Relaxed structures from a DFT study of SiH2(NEt2)2 adsorbed on bare Mo(110)

They can include metastable forms and reference structures, such as a clean host or a free molecule. Learned potentials proposed many of the starting structures, and made any amorphous part.

A slab (C8H22Mo88N2Si), relaxed in r2SCAN+rVV10 with the first 44 atoms held:
121
Lattice="12.9631 0 0 -6.1003 11.8623 0 0 0 31" pbc="T T F"
Mo 6.482 0 5
Mo 9.15 0.539 5
Mo 11.819 1.078 5
Mo 1.525 1.618 5
Mo 4.194 2.157 5
Mo 6.863 2.696 5
Mo 9.532 3.235 5
Mo -0.762 3.774 5
Mo 1.906 4.314 5
Mo 4.575 4.853 5
Mo 7.244 5.392 5
Mo -3.05 5.931 5
Mo -0.381 6.47 5
Mo 2.288 7.01 5
Mo 4.957 7.549 5
Mo 7.625 8.088 5
Mo -2.669 8.627 5
Mo 0 9.166 5
Mo 2.669 9.706 5
Mo 5.338 10.245 5
Mo -4.957 10.784 5
Mo -2.288 11.323 5
Mo 0 0 7.223
Mo 2.669 0.539 7.223
Mo 5.338 1.078 7.223
Mo 8.007 1.618 7.223
Mo 10.676 2.157 7.223
Mo 0.381 2.696 7.223
Mo 3.05 3.235 7.223
Mo 5.719 3.774 7.223
Mo 8.388 4.314 7.223
Mo -1.906 4.853 7.223
Mo 0.763 5.392 7.223
Mo 3.431 5.931 7.223
Mo 6.1 6.47 7.223
Mo 8.769 7.01 7.223
Mo -1.525 7.549 7.223
Mo 1.144 8.088 7.223
Mo 3.813 8.627 7.223
Mo 6.482 9.166 7.223
Mo -3.813 9.706 7.223
Mo -1.144 10.245 7.223
Mo 1.525 10.784 7.223
Mo 4.194 11.323 7.223
Mo 7.252 5.374 9.437
Mo 4.969 7.558 9.442
Mo 2.652 9.717 9.435
Mo 6.483 -0.001 9.465
Mo 9.158 0.542 9.47
Mo 11.825 1.08 9.461
Mo 1.526 1.62 9.454
Mo 4.194 2.155 9.456
Mo 6.858 2.693 9.467
Mo 9.531 3.234 9.469
Mo -0.765 3.777 9.463
Mo 1.91 4.313 9.454
Mo 4.576 4.857 9.469
Mo -3.053 5.938 9.467
Mo -0.383 6.471 9.459
Mo 2.297 7.011 9.471
Mo 7.619 8.083 9.479
Mo -2.671 8.632 9.457
Mo 0 9.16 9.463
Mo 5.331 10.24 9.471
Mo -4.968 10.776 9.466
Mo -2.288 11.323 9.457
Mo 0.003 0.026 11.597
Mo 2.674 0.552 11.589
Mo 5.337 1.076 11.604
Mo 8.005 1.617 11.603
Mo 10.677 2.164 11.61
Mo 0.378 2.701 11.599
Mo 3.05 3.236 11.599
Mo 5.709 3.751 11.602
Mo 8.386 4.303 11.583
Mo -1.902 4.847 11.601
Mo 0.758 5.391 11.602
Mo 3.403 5.9 11.618
Mo 6.086 6.447 11.633
Mo 8.795 7.004 11.574
Mo -1.516 7.545 11.603
Mo 1.117 8.07 11.601
Mo 3.796 8.627 11.63
Mo -3.787 9.724 11.619
Mo -1.138 10.244 11.59
Mo 1.519 10.787 11.578
Mo 4.197 11.352 11.584
Mo 6.535 9.227 11.706
H 3.845 8.89 13.424
H 6.242 6.523 13.456
Si 5.062 7.714 13.615
H -4.135 10.036 13.853
N 6.345 8.97 14.05
H 7.915 7.588 14.156
H 2.308 7.35 14.32
H 4.897 10.462 14.291
H 5.096 4.348 14.539
H 6.54 11.024 14.508
C 7.578 8.466 14.714
C 5.858 10.196 14.74
C -4.26 9.478 14.801
N 4.267 6.983 14.962
H -3.317 8.982 15.03
C 2.842 7.144 15.255
H 3.649 4.351 15.545
C 4.714 4.589 15.536
H 2.45 6.186 15.611
H -4.438 10.251 15.551
H 7.332 8.121 15.726
H 6.044 6.251 15.787
C 4.969 6.058 15.851
H 2.81 9.22 15.86
C 5.694 10.058 16.249
H 5.214 3.942 16.261
C 2.529 8.243 16.259
H 1.457 8.263 16.472
H 5.131 9.159 16.499
H 5.142 10.92 16.627
H 6.65 10.024 16.772
H 4.683 6.275 16.889
H 3.057 8.092 17.204

A slab (C8H22Mo88N2Si), relaxed in r2SCAN+rVV10 with the first 44 atoms held:
121
Lattice="12.9631 0 0 -6.1003 11.8623 0 0 0 31" pbc="T T F"
Mo 6.482 0 5
Mo 9.15 0.539 5
Mo 11.819 1.078 5
Mo 1.525 1.618 5
Mo 4.194 2.157 5
Mo 6.863 2.696 5
Mo 9.532 3.235 5
Mo -0.762 3.774 5
Mo 1.906 4.314 5
Mo 4.575 4.853 5
Mo 7.244 5.392 5
Mo -3.05 5.931 5
Mo -0.381 6.47 5
Mo 2.288 7.01 5
Mo 4.957 7.549 5
Mo 7.625 8.088 5
Mo -2.669 8.627 5
Mo 0 9.166 5
Mo 2.669 9.706 5
Mo 5.338 10.245 5
Mo -4.957 10.784 5
Mo -2.288 11.323 5
Mo 0 0 7.223
Mo 2.669 0.539 7.223
Mo 5.338 1.078 7.223
Mo 8.007 1.618 7.223
Mo 10.676 2.157 7.223
Mo 0.381 2.696 7.223
Mo 3.05 3.235 7.223
Mo 5.719 3.774 7.223
Mo 8.388 4.314 7.223
Mo -1.906 4.853 7.223
Mo 0.763 5.392 7.223
Mo 3.431 5.931 7.223
Mo 6.1 6.47 7.223
Mo 8.769 7.01 7.223
Mo -1.525 7.549 7.223
Mo 1.144 8.088 7.223
Mo 3.813 8.627 7.223
Mo 6.482 9.166 7.223
Mo -3.813 9.706 7.223
Mo -1.144 10.245 7.223
Mo 1.525 10.784 7.223
Mo 4.194 11.323 7.223
Mo 4.597 4.83 9.425
Mo 2.287 7.01 9.436
Mo -0.02 9.188 9.425
Mo 6.49 0.004 9.466
Mo 9.153 0.541 9.46
Mo 11.819 1.078 9.454
Mo 1.521 1.616 9.46
Mo 4.185 2.151 9.466
Mo 6.866 2.694 9.467
Mo 9.533 3.237 9.46
Mo -0.749 3.783 9.469
Mo 1.906 4.318 9.474
Mo 7.245 5.401 9.463
Mo -3.047 5.928 9.459
Mo -0.373 6.471 9.476
Mo 4.948 7.546 9.475
Mo 7.624 8.091 9.458
Mo -2.669 8.62 9.462
Mo 2.67 9.7 9.475
Mo 5.323 10.237 9.468
Mo -4.957 10.784 9.46
Mo -2.291 11.323 9.468
Mo 0.002 -0.001 11.599
Mo 2.666 0.536 11.607
Mo 5.337 1.078 11.609
Mo 8.01 1.62 11.605
Mo 10.674 2.156 11.595
Mo 0.386 2.687 11.6
Mo 3.044 3.198 11.597
Mo 5.727 3.759 11.566
Mo 8.392 4.311 11.599
Mo -1.915 4.85 11.614
Mo 3.452 5.898 11.57
Mo 6.136 6.481 11.593
Mo 8.769 7.013 11.601
Mo -1.559 7.55 11.586
Mo 1.131 8.112 11.57
Mo 6.489 9.17 11.6
Mo -3.822 9.709 11.603
Mo -1.151 10.258 11.57
Mo 1.526 10.819 11.593
Mo 4.191 11.33 11.609
Mo 0.718 5.341 11.734
Mo 3.857 8.68 11.736
H 3.508 5.828 13.399
H 1.108 8.152 13.395
Si 2.302 6.989 13.487
H -1.405 4.836 14.064
N 1.131 5.822 14.229
H 5.125 6.951 14.16
N 3.442 8.188 14.223
H -0.443 7.195 14.306
H 4.273 10.794 14.27
H 2.579 4.329 14.444
H 1.984 9.669 14.429
H 0.939 3.773 14.678
H 5.45 8.592 14.662
C 4.746 7.763 14.787
C 1.626 4.596 14.906
C -0.09 6.345 14.894
C -1.21 5.33 15.028
C 2.856 9.322 14.987
C 3.799 10.488 15.212
H -2.128 5.831 15.335
H 3.236 11.342 15.592
H -0.991 4.537 15.745
H 0.171 6.733 15.887
H 4.597 10.262 15.922
H 2.487 8.957 15.955
C 4.723 7.303 16.234
H 4.131 6.395 16.346
C 1.795 4.725 16.414
H 5.743 7.072 16.549
H 2.34 5.632 16.68
H 2.359 3.869 16.788
H 0.84 4.747 16.94
H 4.329 8.061 16.913

A slab (C8H22Mo88N2Si), relaxed in r2SCAN+rVV10 with the first 44 atoms held:
121
Lattice="12.9631 0 0 -6.1003 11.8623 0 0 0 31" pbc="T T F"
Mo 6.482 0 5
Mo 9.15 0.539 5
Mo 11.819 1.078 5
Mo 1.525 1.618 5
Mo 4.194 2.157 5
Mo 6.863 2.696 5
Mo 9.532 3.235 5
Mo -0.762 3.774 5
Mo 1.906 4.314 5
Mo 4.575 4.853 5
Mo 7.244 5.392 5
Mo -3.05 5.931 5
Mo -0.381 6.47 5
Mo 2.288 7.01 5
Mo 4.957 7.549 5
Mo 7.625 8.088 5
Mo -2.669 8.627 5
Mo 0 9.166 5
Mo 2.669 9.706 5
Mo 5.338 10.245 5
Mo -4.957 10.784 5
Mo -2.288 11.323 5
Mo 0 0 7.223
Mo 2.669 0.539 7.223
Mo 5.338 1.078 7.223
Mo 8.007 1.618 7.223
Mo 10.676 2.157 7.223
Mo 0.381 2.696 7.223
Mo 3.05 3.235 7.223
Mo 5.719 3.774 7.223
Mo 8.388 4.314 7.223
Mo -1.906 4.853 7.223
Mo 0.763 5.392 7.223
Mo 3.431 5.931 7.223
Mo 6.1 6.47 7.223
Mo 8.769 7.01 7.223
Mo -1.525 7.549 7.223
Mo 1.144 8.088 7.223
Mo 3.813 8.627 7.223
Mo 6.482 9.166 7.223
Mo -3.813 9.706 7.223
Mo -1.144 10.245 7.223
Mo 1.525 10.784 7.223
Mo 4.194 11.323 7.223
Mo 7.261 5.383 9.437
Mo 4.947 7.537 9.443
Mo 2.658 9.725 9.437
Mo 6.481 0.002 9.469
Mo 9.156 0.544 9.466
Mo 11.819 1.079 9.457
Mo 1.524 1.615 9.454
Mo 4.191 2.154 9.461
Mo 6.855 2.696 9.469
Mo 9.531 3.238 9.466
Mo -0.764 3.773 9.458
Mo 1.919 4.32 9.465
Mo 4.579 4.858 9.475
Mo -3.05 5.938 9.463
Mo -0.378 6.464 9.458
Mo 2.293 7.018 9.474
Mo 7.619 8.085 9.469
Mo -2.669 8.627 9.458
Mo 0.001 9.159 9.468
Mo 5.339 10.239 9.47
Mo -4.961 10.784 9.453
Mo -2.286 11.32 9.463
Mo -0.001 0 11.602
Mo 2.671 0.528 11.592
Mo 5.338 1.07 11.606
Mo 8.011 1.617 11.602
Mo 10.677 2.157 11.608
Mo 0.369 2.691 11.59
Mo 3.038 3.208 11.613
Mo 5.722 3.748 11.578
Mo 8.396 4.313 11.58
Mo -1.904 4.854 11.598
Mo 0.738 5.383 11.597
Mo 6.116 6.478 11.63
Mo 8.795 7.025 11.602
Mo -1.531 7.547 11.605
Mo 1.118 8.084 11.582
Mo 3.824 8.653 11.634
Mo 6.51 9.196 11.617
Mo -3.81 9.704 11.6
Mo -1.145 10.248 11.6
Mo 1.528 10.796 11.581
Mo 4.205 11.35 11.601
Mo 3.374 5.868 11.707
H 6.031 6.275 13.433
H 3.586 8.578 13.438
Si 4.806 7.424 13.618
H 2.724 3.5 13.957
N 3.595 6.099 14.044
H 5.052 4.606 14.219
H 1.993 7.44 14.168
H 1.561 5.779 14.511
H 8.249 8.128 14.533
C 2.33 6.541 14.692
H 4.551 9.997 14.678
C 4.161 4.926 14.766
C 3.214 3.753 14.914
H 6.268 10.176 14.94
N 5.533 8.193 14.988
H 3.761 2.871 15.247
C 5.381 9.619 15.28
H 6.604 6.464 15.428
H 2.402 3.945 15.617
C 7.967 8.105 15.591
H 4.499 5.245 15.761
C 6.576 7.507 15.753
H 8.025 9.126 15.973
H 8.701 7.502 16.128
C 2.439 6.845 16.18
H 3.255 7.543 16.37
H 1.507 7.301 16.518
C 5.126 9.933 16.747
H 2.606 5.95 16.781
H 6.299 7.486 16.816
H 4.966 11.007 16.863
H 4.24 9.415 17.118
H 5.972 9.657 17.379

A slab (C8H22Mo88N2Si), relaxed in r2SCAN+rVV10 with the first 44 atoms held:
121
Lattice="12.9631 0 0 -6.1003 11.8623 0 0 0 31" pbc="T T F"
Mo 6.482 0 5
Mo 9.15 0.539 5
Mo 11.819 1.078 5
Mo 1.525 1.618 5
Mo 4.194 2.157 5
Mo 6.863 2.696 5
Mo 9.532 3.235 5
Mo -0.762 3.774 5
Mo 1.906 4.314 5
Mo 4.575 4.853 5
Mo 7.244 5.392 5
Mo -3.05 5.931 5
Mo -0.381 6.47 5
Mo 2.288 7.01 5
Mo 4.957 7.549 5
Mo 7.625 8.088 5
Mo -2.669 8.627 5
Mo 0 9.166 5
Mo 2.669 9.706 5
Mo 5.338 10.245 5
Mo -4.957 10.784 5
Mo -2.288 11.323 5
Mo 0 0 7.223
Mo 2.669 0.539 7.223
Mo 5.338 1.078 7.223
Mo 8.007 1.618 7.223
Mo 10.676 2.157 7.223
Mo 0.381 2.696 7.223
Mo 3.05 3.235 7.223
Mo 5.719 3.774 7.223
Mo 8.388 4.314 7.223
Mo -1.906 4.853 7.223
Mo 0.763 5.392 7.223
Mo 3.431 5.931 7.223
Mo 6.1 6.47 7.223
Mo 8.769 7.01 7.223
Mo -1.525 7.549 7.223
Mo 1.144 8.088 7.223
Mo 3.813 8.627 7.223
Mo 6.482 9.166 7.223
Mo -3.813 9.706 7.223
Mo -1.144 10.245 7.223
Mo 1.525 10.784 7.223
Mo 4.194 11.323 7.223
Mo 4.965 7.529 9.441
Mo 6.477 0.001 9.453
Mo 9.14 0.541 9.464
Mo 11.817 1.081 9.455
Mo 1.528 1.616 9.456
Mo 4.197 2.153 9.464
Mo 6.87 2.699 9.468
Mo 9.537 3.24 9.463
Mo -0.761 3.776 9.451
Mo 1.905 4.308 9.457
Mo 4.572 4.84 9.457
Mo 7.246 5.39 9.466
Mo 9.909 5.933 9.459
Mo -0.382 6.468 9.455
Mo 2.285 7.009 9.469
Mo 7.621 8.094 9.46
Mo -2.669 8.624 9.458
Mo 0.008 9.173 9.472
Mo 2.683 9.716 9.474
Mo 5.341 10.227 9.451
Mo -4.957 10.789 9.458
Mo -2.286 11.315 9.46
Mo 0.037 0.022 11.599
Mo 2.661 0.54 11.598
Mo 5.32 1.097 11.561
Mo 8.018 1.643 11.593
Mo 10.693 2.191 11.612
Mo 0.385 2.69 11.604
Mo 3.041 3.234 11.609
Mo 5.7 3.785 11.596
Mo 8.384 4.333 11.603
Mo -1.917 4.843 11.607
Mo 0.741 5.364 11.597
Mo 3.411 5.904 11.62
Mo 6.093 6.491 11.579
Mo 8.766 7.014 11.602
Mo -1.528 7.529 11.597
Mo 1.119 8.05 11.628
Mo 3.798 8.612 11.645
Mo 6.49 9.171 11.593
Mo -3.81 9.701 11.593
Mo -1.166 10.228 11.609
Mo 4.261 11.397 11.647
Mo 1.488 10.791 11.666
H 2.756 7.441 12.729
H 4.163 11.583 13.5
Si 3.38 10.13 13.634
H 8.444 0.926 13.931
H -1.003 10.742 13.909
N 1.717 10.787 14.003
H 0.835 8.91 14.265
H 6.765 0.697 14.423
C 7.779 0.305 14.555
H 4.72 6.881 14.589
H 5.831 10.698 14.65
C 0.816 9.885 14.767
H 6.199 9.004 14.898
C -0.618 10.362 14.873
N 4.155 9.543 15.07
H -1.265 9.542 15.186
C 5.574 9.832 15.267
H 2.673 8.108 15.356
C 4.535 7.115 15.641
H -0.739 11.186 15.579
C 3.655 8.352 15.767
H 1.22 9.736 15.775
C 8.227 0.444 16.002
H 9.23 0.039 16.14
H 4.029 6.261 16.095
H 5.499 7.235 16.138
H 8.236 1.501 16.272
C 5.921 10.134 16.718
H 1.453 11.792 16.69
H 3.497 8.588 16.829
H 6.981 10.381 16.799
H 5.341 10.982 17.087
H 5.727 9.28 17.37

A slab (C8H22Mo88N2Si), relaxed in r2SCAN+rVV10 with the first 44 atoms held:
121
Lattice="12.9631 0 0 -6.1003 11.8623 0 0 0 31" pbc="T T F"
Mo 6.482 0 5
Mo 9.15 0.539 5
Mo 11.819 1.078 5
Mo 1.525 1.618 5
Mo 4.194 2.157 5
Mo 6.863 2.696 5
Mo 9.532 3.235 5
Mo -0.762 3.774 5
Mo 1.906 4.314 5
Mo 4.575 4.853 5
Mo 7.244 5.392 5
Mo -3.05 5.931 5
Mo -0.381 6.47 5
Mo 2.288 7.01 5
Mo 4.957 7.549 5
Mo 7.625 8.088 5
Mo -2.669 8.627 5
Mo 0 9.166 5
Mo 2.669 9.706 5
Mo 5.338 10.245 5
Mo -4.957 10.784 5
Mo -2.288 11.323 5
Mo 0 0 7.223
Mo 2.669 0.539 7.223
Mo 5.338 1.078 7.223
Mo 8.007 1.618 7.223
Mo 10.676 2.157 7.223
Mo 0.381 2.696 7.223
Mo 3.05 3.235 7.223
Mo 5.719 3.774 7.223
Mo 8.388 4.314 7.223
Mo -1.906 4.853 7.223
Mo 0.763 5.392 7.223
Mo 3.431 5.931 7.223
Mo 6.1 6.47 7.223
Mo 8.769 7.01 7.223
Mo -1.525 7.549 7.223
Mo 1.144 8.088 7.223
Mo 3.813 8.627 7.223
Mo 6.482 9.166 7.223
Mo -3.813 9.706 7.223
Mo -1.144 10.245 7.223
Mo 1.525 10.784 7.223
Mo 4.194 11.323 7.223
Mo 1.528 1.619 9.449
Mo 6.878 2.676 9.442
Mo 4.582 4.86 9.442
Mo 2.27 7.014 9.442
Mo -2.283 11.327 9.442
Mo 9.153 0.535 9.473
Mo 11.818 1.084 9.463
Mo 4.19 2.154 9.454
Mo 9.534 3.234 9.458
Mo -0.767 3.779 9.46
Mo 1.909 4.318 9.474
Mo 7.241 5.379 9.476
Mo 9.898 5.926 9.469
Mo -0.387 6.468 9.459
Mo 4.948 7.543 9.468
Mo 7.616 8.088 9.474
Mo -2.67 8.628 9.46
Mo 0.002 9.162 9.462
Mo 2.675 9.703 9.467
Mo 5.34 10.249 9.464
Mo -4.953 10.791 9.458
Mo 0.379 11.851 9.461
Mo 0.01 0.036 11.588
Mo 2.671 0.541 11.608
Mo 5.319 1.026 11.601
Mo 8 1.61 11.578
Mo 10.666 2.175 11.596
Mo 0.377 2.708 11.606
Mo 3.011 3.2 11.62
Mo 5.682 3.678 11.612
Mo 8.357 4.34 11.647
Mo -1.908 4.866 11.592
Mo 0.741 5.378 11.603
Mo -1.528 7.545 11.581
Mo 1.153 8.081 11.587
Mo 3.808 8.637 11.57
Mo 6.464 9.21 11.648
Mo -3.778 9.736 11.584
Mo -1.142 10.239 11.61
Mo 1.526 10.775 11.599
Mo 4.198 11.334 11.597
Mo 3.442 5.901 11.683
Mo 6.122 6.518 11.672
Mo 8.761 6.991 11.674
H 8.136 8.607 12.657
H 6 3.732 13.397
H 3.677 6.227 13.452
H 7.745 4.764 13.621
Si 4.864 4.98 13.596
C 7.66 5.894 13.577
H 5.63 9.008 13.803
N 6.24 6.202 13.87
H 9.627 5.967 14.433
H 2.574 2.435 14.608
C 8.642 6.38 14.647
H 7.258 8.894 14.559
H 2.332 4.932 14.719
H 8.742 7.463 14.699
C 6.206 8.651 14.684
C 5.92 7.185 14.937
H 4.851 7.073 15.127
N 4.31 4.502 15.151
C 2.894 4.388 15.485
H 5.822 9.242 15.519
C 2.384 2.955 15.553
H 8.337 6.016 15.636
H 1.306 2.945 15.729
H 6.262 4.068 15.703
H 6.419 6.863 15.856
H 5.145 2.757 16.011
C 5.249 3.85 16.058
H 2.861 2.385 16.352
H 2.696 4.9 16.435
C 5.119 4.314 17.502
H 5.191 5.402 17.571
H 4.166 4.012 17.939
H 5.913 3.875 18.108

A slab (C8H22Mo88N2Si), relaxed in r2SCAN+rVV10 with the first 44 atoms held:
121
Lattice="12.9631 0 0 -6.1003 11.8623 0 0 0 31" pbc="T T F"
Mo 6.482 0 5
Mo 9.15 0.539 5
Mo 11.819 1.078 5
Mo 1.525 1.618 5
Mo 4.194 2.157 5
Mo 6.863 2.696 5
Mo 9.532 3.235 5
Mo -0.762 3.774 5
Mo 1.906 4.314 5
Mo 4.575 4.853 5
Mo 7.244 5.392 5
Mo -3.05 5.931 5
Mo -0.381 6.47 5
Mo 2.288 7.01 5
Mo 4.957 7.549 5
Mo 7.625 8.088 5
Mo -2.669 8.627 5
Mo 0 9.166 5
Mo 2.669 9.706 5
Mo 5.338 10.245 5
Mo -4.957 10.784 5
Mo -2.288 11.323 5
Mo 0 0 7.223
Mo 2.669 0.539 7.223
Mo 5.338 1.078 7.223
Mo 8.007 1.618 7.223
Mo 10.676 2.157 7.223
Mo 0.381 2.696 7.223
Mo 3.05 3.235 7.223
Mo 5.719 3.774 7.223
Mo 8.388 4.314 7.223
Mo -1.906 4.853 7.223
Mo 0.763 5.392 7.223
Mo 3.431 5.931 7.223
Mo 6.1 6.47 7.223
Mo 8.769 7.01 7.223
Mo -1.525 7.549 7.223
Mo 1.144 8.088 7.223
Mo 3.813 8.627 7.223
Mo 6.482 9.166 7.223
Mo -3.813 9.706 7.223
Mo -1.144 10.245 7.223
Mo 1.525 10.784 7.223
Mo 4.194 11.323 7.223
Mo -0.752 3.754 9.435
Mo -3.043 5.943 9.446
Mo 7.598 8.106 9.422
Mo 6.486 0 9.455
Mo 9.15 0.539 9.457
Mo 11.817 1.072 9.465
Mo 1.527 1.616 9.467
Mo 4.194 2.16 9.461
Mo 6.869 2.698 9.458
Mo 9.533 3.239 9.468
Mo 1.902 4.318 9.463
Mo 4.574 4.853 9.458
Mo 7.253 5.391 9.474
Mo -0.391 6.467 9.475
Mo 2.284 7.012 9.458
Mo 4.955 7.542 9.461
Mo -2.677 8.63 9.471
Mo -0.014 9.157 9.47
Mo 2.668 9.703 9.457
Mo 5.326 10.248 9.457
Mo -4.948 10.788 9.47
Mo -2.279 11.326 9.457
Mo 0.01 -0.001 11.597
Mo 2.674 0.546 11.61
Mo 5.338 1.079 11.601
Mo 8.011 1.624 11.602
Mo 10.668 2.127 11.599
Mo 0.386 2.686 11.58
Mo 3.057 3.227 11.604
Mo 5.709 3.76 11.604
Mo 8.361 4.299 11.634
Mo -1.92 4.825 11.613
Mo 0.786 5.386 11.575
Mo 3.429 5.92 11.6
Mo 6.071 6.426 11.603
Mo 8.754 7.011 11.636
Mo 1.165 8.105 11.617
Mo 3.826 8.618 11.591
Mo 6.477 9.144 11.594
Mo -3.796 9.739 11.6
Mo -1.142 10.272 11.599
Mo 1.534 10.796 11.589
Mo 4.2 11.312 11.597
Mo -1.486 7.597 11.723
H 8.067 8.537 12.685
H -1.844 4.887 13.459
Si -2.951 6.114 13.602
H 0.836 8.407 13.833
H -0.057 5.937 14.125
N -1.621 7.323 14.06
H 7.254 5.912 14.263
H -3.099 8.769 14.347
H -1.468 9.382 14.532
C -0.381 6.813 14.698
H 9.953 2.846 14.775
C 0.743 7.827 14.773
C -2.12 8.531 14.773
N 9.168 5.493 14.975
H 1.696 7.336 14.965
C 7.745 5.712 15.224
H 0.579 8.588 15.539
H 7.304 4.781 15.597
H -0.604 6.459 15.711
H 8.505 2.936 15.777
C 9.573 3.16 15.751
H 7.782 7.807 15.758
H -2.046 4.823 15.904
C 9.84 4.646 15.961
C 7.445 6.857 16.18
C -2.245 8.379 16.284
H 6.368 6.928 16.353
H 10.065 2.563 16.523
H -2.801 7.478 16.541
H -2.789 9.237 16.683
H -1.276 8.344 16.784
H 9.534 4.949 16.971
H 7.931 6.719 17.148

A slab (C8H22Mo88N2Si), relaxed in rev-vdW-DF2 with the first 44 atoms held:
121
Lattice="12.98 0 0 -6.1082 11.8777 0 0 0 31.0403" pbc="T T F"
Mo 6.49 0 5.006
Mo 9.162 0.54 5.006
Mo 11.834 1.079 5.006
Mo 1.527 1.62 5.006
Mo 4.199 2.16 5.006
Mo 6.872 2.7 5.006
Mo 9.544 3.239 5.006
Mo -0.763 3.779 5.006
Mo 1.909 4.32 5.006
Mo 4.581 4.859 5.006
Mo 7.253 5.399 5.006
Mo -3.054 5.939 5.006
Mo -0.382 6.478 5.006
Mo 2.291 7.019 5.006
Mo 4.963 7.559 5.006
Mo 7.635 8.098 5.006
Mo -2.673 8.638 5.006
Mo 0 9.178 5.006
Mo 2.673 9.719 5.006
Mo 5.345 10.258 5.006
Mo -4.963 10.798 5.006
Mo -2.291 11.338 5.006
Mo 0 0 7.232
Mo 2.672 0.54 7.232
Mo 5.345 1.079 7.232
Mo 8.017 1.62 7.232
Mo 10.69 2.16 7.232
Mo 0.381 2.7 7.232
Mo 3.054 3.239 7.232
Mo 5.726 3.779 7.232
Mo 8.399 4.32 7.232
Mo -1.909 4.859 7.232
Mo 0.764 5.399 7.232
Mo 3.435 5.939 7.232
Mo 6.108 6.478 7.232
Mo 8.78 7.019 7.232
Mo -1.527 7.559 7.232
Mo 1.145 8.098 7.232
Mo 3.818 8.638 7.232
Mo 6.49 9.178 7.232
Mo -3.818 9.719 7.232
Mo -1.146 10.258 7.232
Mo 1.527 10.798 7.232
Mo 4.199 11.338 7.232
Mo 4.603 4.837 9.434
Mo 2.29 7.019 9.447
Mo -0.02 9.2 9.435
Mo 6.498 0.004 9.477
Mo 9.165 0.541 9.47
Mo 11.835 1.08 9.464
Mo 1.523 1.619 9.47
Mo 4.19 2.154 9.477
Mo 6.875 2.698 9.477
Mo 9.545 3.24 9.469
Mo -0.75 3.79 9.48
Mo 1.909 4.327 9.487
Mo 7.254 5.408 9.474
Mo -3.051 5.937 9.469
Mo -0.37 6.481 9.489
Mo 4.952 7.556 9.488
Mo 7.634 8.101 9.469
Mo -2.672 8.632 9.473
Mo 2.673 9.71 9.488
Mo 5.33 10.249 9.479
Mo -4.964 10.799 9.469
Mo -2.294 11.338 9.477
Mo 0.003 0 11.61
Mo 2.668 0.537 11.619
Mo 5.344 1.08 11.621
Mo 8.02 1.623 11.618
Mo 10.687 2.161 11.607
Mo 0.385 2.692 11.614
Mo 3.05 3.203 11.608
Mo 5.735 3.765 11.582
Mo 8.402 4.317 11.612
Mo -1.918 4.857 11.623
Mo 3.459 5.904 11.582
Mo 6.145 6.487 11.603
Mo 8.78 7.022 11.615
Mo -1.563 7.562 11.597
Mo 1.132 8.123 11.585
Mo 6.498 9.182 11.613
Mo -3.826 9.721 11.615
Mo -1.153 10.27 11.586
Mo 1.524 10.832 11.603
Mo 4.196 11.346 11.62
Mo 3.867 8.696 11.749
Mo 0.711 5.346 11.751
H 3.525 5.83 13.423
H 1.106 8.165 13.421
Si 2.311 6.998 13.507
H -1.466 4.894 14.116
N 1.131 5.816 14.246
H 5.13 6.944 14.193
N 3.459 8.213 14.241
H 4.248 10.858 14.244
H 2.57 4.295 14.401
H -0.429 7.218 14.356
H 1.982 9.689 14.443
H 0.918 3.756 14.67
H 5.488 8.604 14.652
C 4.766 7.784 14.807
C 1.627 4.572 14.896
C -0.076 6.353 14.939
C 2.869 9.354 15.001
C -1.214 5.355 15.092
C 3.805 10.536 15.206
H -2.114 5.873 15.453
H 3.238 11.386 15.611
H -0.985 4.533 15.784
H 0.213 6.736 15.936
H 4.635 10.317 15.893
H 2.51 8.993 15.984
C 4.756 7.366 16.273
C 1.841 4.668 16.405
H 4.124 6.483 16.431
H 5.78 7.099 16.573
H 2.446 5.545 16.674
H 2.374 3.77 16.751
H 4.411 8.166 16.944
H 0.896 4.729 16.963
